Orthorhombic TiHf3B4 from first principles

TiHf3B4 was built from TiNb3B4 (Pmm2; itself a constructed crystal) by replacing Nb by Hf.

Structure relaxed by r2SCAN in a DFT program. Relaxed separately: the hybrid HSE06.

Computing times, on virtual CPUs of a shared AMD EPYC server
Method | k-points | One run
r2SCAN | 11×11×4 | 1.7 min on 1 CPU
r2SCAN+SOC | 11×11×4 | 1.7 min on 4 CPUs
HSE06 | 9×9×3 | 63 s on 4 CPUs
HSEsol+SOC | 9×9×3 | 3.4 min on 16 CPUs
One run is the wall time to compute the 8-atom cell from scratch, at fixed geometry with those k-points, plus any analysis of its bands, orbitals and charges, which differs between methods.

The resistivity is only the part that phonons cause in a perfect, ordered crystal, by the Boltzmann equation with harmonic phonons and no thermal expansion. In tests, half of 74 compounds measured 1.1 to 2 times r2SCAN's value, or 1.2 to 2.1 times PBEsol's, in part from their defects. A quarter measured more, carbides often several times as much, and a few about a third less than was computed. Spin-orbit coupling is left out, and can matter with Hf: in tests with Ta, W, Re, Ir and Pt, leaving it out put the resistivity 4 to 36% low. The mean over directions is the inverse of the mean conductivity, and is near a polycrystal's value. HSE06 tends to make a metal's bands too wide and its moments too large, so a GGA is often nearer to measurement.

{"space_group": "Pmm2 (No. 25)", "abc_angstrom": [3.18, 3.454, 9.005], "angles": [90, 90, 90], "sites": [["B", "1a", 0, 0, 0.7038], ["B", "1b", 0, 0.5, 0.1905], ["B", "1c", 0.5, 0, 0.5923], ["B", "1d", 0.5, 0.5, 0.0797], ["Ti", "1a", 0, 0, 0.003], ["Hf", "1b", 0, 0.5, 0.5021], ["Hf", "1c", 0.5, 0, 0.2809], ["Hf", "1d", 0.5, 0.5, 0.7947]]}

Property | Method and value
Formation energy (eV/atom) | r2SCAN gives −0.788, HSE06 gives −0.790
Volume per atom (Å³) | r2SCAN gives 12.36, HSE06 gives 12.35
Resistivity from phonons at 300 K (mean over directions), in μΩ cm | r2SCAN gives 19.8
Bulk modulus (GPa) | HSE06 gives 208

It has no band gap in r2SCAN, and the states at the Fermi level are mainly Hf d and Ti d. It has none in HSE06 or HSEsol+SOC either.

At 0 K, r2SCAN finds no imaginary vibration in a supercell of 256 atoms.